Relaxed structures: Fm-3m Al(110) on P63/mmc MnSb(10-10)

2 cells of Al(110) on 1 of MnSb(10-10), with [001] along [1-210]; the film is strained by +3.7% and +2.5% in the plane and −1.9% along its normal. The learned potential PET-MAD placed the film on the substrate, for up to three pairs of terminations. DFT then relaxed up to 6 Å on each side of the interface, with the rest of the substrate held and the rest of the film rigid, and the same atoms of each slab alone.

The interface (18 Al, 8 Mn and 8 Sb atoms), relaxed in r2SCAN+rVV10:
34
Lattice="4.1246 0 0 0 5.7632 0 0 0 40.32" pbc="T T F"
Sb 0 1.441 7.435
Mn 2.062 0 8.626
Mn 2.062 2.882 8.626
Sb 0 4.322 9.816
Sb 2.062 1.441 11.007
Mn 0 0 12.198
Mn 0 2.882 12.198
Sb 2.062 4.322 13.388
Sb 0 1.441 14.579
Mn 2.062 2.882 15.742
Mn 2.062 0.002 15.797
Sb 0 4.266 16.945
Sb 2.062 1.519 18.141
Mn 0 0.035 19.177
Mn 0 2.828 19.452
Sb 2.062 4.464 20.363
Al 4.124 0.761 21.766
Al 4.123 3.401 22.099
Al 2.061 1.948 23.348
Al 2.061 4.912 23.28
Al 4.123 0.54 24.7
Al 4.124 3.441 24.784
Al 2.061 1.96 26.144
Al 2.061 4.867 26.144
Al 4.124 0.539 27.563
Al 4.124 3.421 27.563
Al 2.059 1.978 28.971
Al 2.059 4.86 28.971
Al 4.122 0.538 30.297
Al 4.122 3.419 30.297
Al 2.06 1.972 31.773
Al 2.06 4.853 31.773
Al 4.122 0.528 33.011
Al 4.122 3.41 33.011

The slab of P63/mmc MnSb(10-10) alone (8 Mn and 8 Sb atoms), relaxed in r2SCAN+rVV10:
16
Lattice="4.1246 0 0 0 5.7632 0 0 0 26.88" pbc="T T F"
Sb 0 1.441 6.891
Mn 2.062 0 8.082
Mn 2.062 2.882 8.082
Sb 0 4.322 9.273
Sb 2.062 1.441 10.463
Mn 0 0 11.654
Mn 0 2.882 11.654
Sb 2.062 4.322 12.845
Sb 0 1.441 14.035
Mn 2.062 0.011 15.229
Mn 2.062 2.87 15.229
Sb 0 4.322 16.338
Sb 2.062 1.441 17.668
Mn 0 2.938 18.739
Mn 0 5.707 18.738
Sb 2.062 4.323 19.95

The strained slab of Fm-3m Al(110) alone (18 Al atoms), relaxed in r2SCAN+rVV10:
18
Lattice="4.1246 0 0 0 5.7632 0 0 0 24" pbc="T T F"
Al 0 0.482 6.397
Al 0 3.364 6.397
Al 2.062 1.923 7.669
Al 2.062 4.805 7.669
Al 0 0.484 9.159
Al 0 3.366 9.159
Al 2.063 1.925 10.539
Al 2.063 4.807 10.539
Al 0.001 0.486 11.992
Al 0.001 3.368 11.992
Al 2.061 1.925 13.4
Al 2.061 4.807 13.4
Al 4.123 0.484 14.725
Al 4.123 3.366 14.725
Al 2.062 1.918 16.201
Al 2.062 4.8 16.201
Al 0 0.475 17.44
Al 0 3.357 17.44
